Relaxed structures from a DFT study of the reaction CH3* → CH3(g) (desorption of a radical) at a surface In atom on otherwise clean InP(001)-2×4 with mixed dimers

They can include metastable forms and reference structures, such as a clean host or a free molecule. Learned potentials proposed many of the starting structures, and made any amorphous part.

A slab (CH27In50P50, net moment 1 μB), relaxed in r2SCAN+rVV10 with the first 56 atoms held:
128
Lattice="16.6476 0 0 0 16.6476 0 0 0 25" pbc="T T F"
H 0.994 0 6
H 3.168 0 6
H 7.33 0 6
H 9.317 0 6
H 11.492 0 6
H 15.654 0 6
H 3.168 4.162 6
H 5.155 4.162 6
H 7.33 4.162 6
H 11.492 4.162 6
H 13.479 4.162 6
H 15.654 4.162 6
H 0.994 8.324 6
H 3.168 8.324 6
H 7.33 8.324 6
H 9.317 8.324 6
H 11.492 8.324 6
H 15.654 8.324 6
H 3.168 12.486 6
H 5.155 12.486 6
H 7.33 12.486 6
H 11.492 12.486 6
H 13.479 12.486 6
H 15.654 12.486 6
P 2.081 0 6.929
P 6.243 0 6.929
P 10.405 0 6.929
P 14.567 0 6.929
P 2.081 4.162 6.929
P 6.243 4.162 6.929
P 10.405 4.162 6.929
P 14.567 4.162 6.929
P 2.081 8.324 6.929
P 6.243 8.324 6.929
P 10.405 8.324 6.929
P 14.567 8.324 6.929
P 2.081 12.486 6.929
P 6.243 12.486 6.929
P 10.405 12.486 6.929
P 14.567 12.486 6.929
In 2.081 2.081 8.4
In 6.243 2.081 8.4
In 10.405 2.081 8.4
In 14.567 2.081 8.4
In 2.081 6.243 8.4
In 6.243 6.243 8.4
In 10.405 6.243 8.4
In 14.567 6.243 8.4
In 2.081 10.405 8.4
In 6.243 10.405 8.4
In 10.405 10.405 8.4
In 14.567 10.405 8.4
In 2.081 14.567 8.4
In 6.243 14.567 8.4
In 10.405 14.567 8.4
In 14.567 14.567 8.4
P 4.174 2.072 9.849
P 12.513 2.07 9.849
P 8.342 6.199 9.826
P 4.173 10.389 9.848
P 12.514 10.386 9.847
P 8.342 14.521 9.831
P 0.023 2.127 9.938
P 8.343 2.126 9.854
P 4.173 6.252 9.857
P 12.514 6.261 9.857
P 0.023 10.423 9.938
P 8.342 10.488 9.856
P 0.024 14.529 9.947
P 4.172 14.569 9.86
P 12.516 14.579 9.86
P 0.023 6.208 9.954
In 8.376 8.332 11.21
In 8.377 16.631 11.242
In 4.223 0.005 11.302
In 12.639 0.01 11.309
In 4.205 4.156 11.323
In 12.512 4.16 11.314
In 4.207 8.327 11.308
In 12.65 8.331 11.314
In 4.212 12.466 11.33
In 12.508 12.47 11.319
In 0.048 0.012 11.419
In 8.412 4.179 11.356
In 8.41 12.53 11.401
In 0.086 4.162 11.532
In 0.049 8.32 11.457
In 0.091 12.466 11.504
P 10.475 8.289 12.629
P 6.327 8.281 12.681
P 6.317 16.575 12.71
P 10.488 16.584 12.658
P 6.332 4.195 12.809
P 6.313 12.523 12.837
P 2.182 0.057 12.931
P 10.439 4.202 12.855
P 14.557 12.416 12.944
P 10.46 12.527 12.877
P 14.624 0.055 12.992
P 2.231 4.125 13.025
P 14.531 4.126 12.967
P 2.199 8.363 12.963
P 14.602 8.359 13.019
P 2.209 12.417 13.007
In 3.216 14.585 13.936
In 13.567 14.565 13.936
In 3.325 6.27 13.992
In 13.449 6.254 13.995
In 3.449 2.05 14.116
In 13.334 2.068 14.118
In 3.47 10.369 14.142
In 13.317 10.387 14.137
In 6.467 2.019 14.175
In 10.312 1.999 14.169
In 6.517 10.34 14.182
In 10.271 10.319 14.174
In 6.274 6.297 14.347
In 10.495 6.336 14.343
In 6.034 14.585 14.441
In 10.746 14.622 14.427
In 8.384 15.77 15.473
P 8.391 1.663 15.828
P 8.396 10.05 15.866
In 8.397 7.457 16.105
C 8.358 6.87 18.199
H 8.357 5.784 18.287
H 7.465 7.275 18.674
H 9.237 7.275 18.701

A slab (CH27In50P50, net moment 1 μB), relaxed in r2SCAN+rVV10 with the first 56 atoms held:
128
Lattice="16.6476 0 0 0 16.6476 0 0 0 25" pbc="T T F"
H 0.994 0 6
H 3.168 0 6
H 7.33 0 6
H 9.317 0 6
H 11.492 0 6
H 15.654 0 6
H 3.168 4.162 6
H 5.155 4.162 6
H 7.33 4.162 6
H 11.492 4.162 6
H 13.479 4.162 6
H 15.654 4.162 6
H 0.994 8.324 6
H 3.168 8.324 6
H 7.33 8.324 6
H 9.317 8.324 6
H 11.492 8.324 6
H 15.654 8.324 6
H 3.168 12.486 6
H 5.155 12.486 6
H 7.33 12.486 6
H 11.492 12.486 6
H 13.479 12.486 6
H 15.654 12.486 6
P 2.081 0 6.929
P 6.243 0 6.929
P 10.405 0 6.929
P 14.567 0 6.929
P 2.081 4.162 6.929
P 6.243 4.162 6.929
P 10.405 4.162 6.929
P 14.567 4.162 6.929
P 2.081 8.324 6.929
P 6.243 8.324 6.929
P 10.405 8.324 6.929
P 14.567 8.324 6.929
P 2.081 12.486 6.929
P 6.243 12.486 6.929
P 10.405 12.486 6.929
P 14.567 12.486 6.929
In 2.081 2.081 8.4
In 6.243 2.081 8.4
In 10.405 2.081 8.4
In 14.567 2.081 8.4
In 2.081 6.243 8.4
In 6.243 6.243 8.4
In 10.405 6.243 8.4
In 14.567 6.243 8.4
In 2.081 10.405 8.4
In 6.243 10.405 8.4
In 10.405 10.405 8.4
In 14.567 10.405 8.4
In 2.081 14.567 8.4
In 6.243 14.567 8.4
In 10.405 14.567 8.4
In 14.567 14.567 8.4
P 4.172 2.073 9.846
P 12.514 2.072 9.847
P 8.342 6.196 9.833
P 8.342 14.52 9.831
P 0.023 2.12 9.928
P 8.343 2.142 9.865
P 0.024 6.202 9.947
P 4.172 6.245 9.853
P 12.514 6.251 9.854
P 0.023 10.43 9.927
P 4.173 10.386 9.854
P 12.515 10.384 9.853
P 8.343 10.464 9.87
P 0.023 14.533 9.943
P 4.171 14.579 9.857
P 12.516 14.587 9.858
In 8.377 8.311 11.247
In 8.376 16.637 11.239
In 4.222 0.013 11.303
In 12.64 0.017 11.309
In 4.204 4.152 11.332
In 12.513 4.154 11.325
In 4.219 8.315 11.307
In 12.642 8.318 11.311
In 4.214 12.479 11.316
In 12.501 12.481 11.308
In 0.048 0.013 11.417
In 8.41 4.193 11.394
In 0.049 8.326 11.425
In 8.41 12.519 11.39
In 0.09 4.15 11.521
In 0.089 12.469 11.485
P 6.319 8.216 12.709
P 10.488 8.223 12.655
P 6.316 16.58 12.71
P 10.489 16.587 12.658
P 6.312 4.218 12.827
P 6.314 12.55 12.825
P 2.178 0.06 12.929
P 10.458 4.224 12.872
P 2.182 8.316 12.937
P 14.562 12.441 12.933
P 10.454 12.553 12.871
P 14.627 0.058 12.989
P 2.216 4.129 13.013
P 14.55 4.125 12.953
P 14.622 8.319 12.995
P 2.201 12.444 12.994
In 3.222 14.605 13.946
In 13.562 14.584 13.945
In 3.332 6.245 14.03
In 13.457 6.226 14.024
In 3.364 10.348 14.042
In 13.413 10.366 14.049
In 3.434 2.067 14.113
In 13.346 2.083 14.118
In 6.319 10.343 14.115
In 10.449 10.321 14.108
In 6.458 2.034 14.164
In 10.315 2.014 14.156
In 6.037 14.603 14.449
In 10.745 14.64 14.438
In 6.225 6.271 14.485
In 10.569 6.313 14.476
P 8.383 9.696 15.502
In 8.384 15.791 15.476
P 8.39 1.679 15.817
In 8.394 7.078 16.135
C 8.385 6.912 18.301
H 8.372 5.857 18.574
H 7.498 7.399 18.704
H 9.276 7.382 18.715
